Relaxed structures: monolayer GaTe on Ag(110)

The learned potential PET-MAD placed the sheet on the contact. DFT then relaxed the sheet and the contact's outer planes.

The sheet on a slab of the contact (Ag30Ga8Te8), relaxed in r2SCAN+rVV10:
46
Lattice="4.0638 0 0 0 14.0776 0 0 0 28.9534" pbc="T T F"
Ag 2.032 1.408 7.115
Ag 2.032 4.223 7.115
Ag 2.032 7.039 7.115
Ag 2.032 9.854 7.115
Ag 2.032 12.67 7.115
Ag 0 0 8.458
Ag 0 2.815 8.458
Ag 0 5.631 8.458
Ag 0 8.446 8.458
Ag 0 11.262 8.458
Ag 2.032 1.408 9.96
Ag 2.032 4.223 9.96
Ag 2.032 7.039 9.96
Ag 2.032 9.854 9.96
Ag 2.032 12.67 9.96
Ag 0 0 11.398
Ag 0 2.815 11.398
Ag 0 5.631 11.398
Ag 0 8.446 11.398
Ag 0 11.262 11.398
Ag 2.045 1.418 12.883
Ag 2.016 4.217 12.885
Ag 2.039 7.028 12.881
Ag 2.031 9.852 12.879
Ag 2.025 12.679 12.879
Ag 4.059 0.004 14.248
Ag 0.001 8.442 14.244
Ag 0.001 11.263 14.241
Ag 0.004 2.818 14.277
Ag 4.058 5.629 14.255
Te 0.965 0.976 16.794
Te 3.027 4.512 16.774
Te 0.967 8.032 16.881
Te 3.03 11.533 16.869
Ga 3.019 2.16 18.098
Ga 0.976 5.653 18.12
Ga 0.98 12.729 18.15
Ga 3.014 9.203 18.177
Ga 3.002 2.169 20.551
Ga 0.981 5.685 20.568
Ga 3.003 9.205 20.614
Ga 0.989 12.72 20.594
Te 0.974 1.004 21.822
Te 3.01 4.508 21.825
Te 0.975 8.019 21.858
Te 3.017 11.556 21.865

The sheet on a slab of the contact (Ag35Ga8Te8), relaxed in r2SCAN+rVV10:
51
Lattice="4.0638 0 0 0 14.0776 0 0 0 30.4245" pbc="T T F"
Ag 0 0 7.075
Ag 0 2.815 7.075
Ag 0 5.631 7.075
Ag 0 8.446 7.075
Ag 0 11.262 7.075
Ag 2.032 1.408 8.428
Ag 2.032 4.223 8.428
Ag 2.032 7.039 8.428
Ag 2.032 9.854 8.428
Ag 2.032 12.67 8.428
Ag 0 0 9.936
Ag 0 2.815 9.936
Ag 0 5.631 9.936
Ag 0 8.446 9.936
Ag 0 11.262 9.936
Ag 2.032 1.408 11.372
Ag 2.032 4.223 11.372
Ag 2.032 7.039 11.372
Ag 2.032 9.854 11.372
Ag 2.032 12.67 11.372
Ag 0 0 12.848
Ag 0 2.815 12.848
Ag 0 5.631 12.848
Ag 0 8.446 12.848
Ag 0 11.262 12.848
Ag 2.036 1.399 14.315
Ag 2.03 4.221 14.315
Ag 2.026 7.044 14.315
Ag 2.043 9.857 14.31
Ag 2.02 12.662 14.311
Ag 0 2.807 15.704
Ag 4.063 5.631 15.705
Ag 4.062 8.45 15.707
Ag 0.004 11.262 15.714
Ag 4.057 14.069 15.71
Te 0.931 9.527 18.317
Te 2.992 13.072 18.323
Te 0.931 2.51 18.407
Te 2.998 6.005 18.374
Ga 2.983 10.709 19.612
Ga 0.945 0.138 19.65
Ga 2.977 3.682 19.691
Ga 0.948 7.194 19.655
Ga 0.951 0.158 22.085
Ga 2.972 3.677 22.12
Ga 0.957 7.191 22.091
Ga 2.97 10.721 22.053
Te 0.941 9.552 23.319
Te 2.98 13.054 23.337
Te 0.942 2.494 23.37
Te 2.986 6.031 23.365
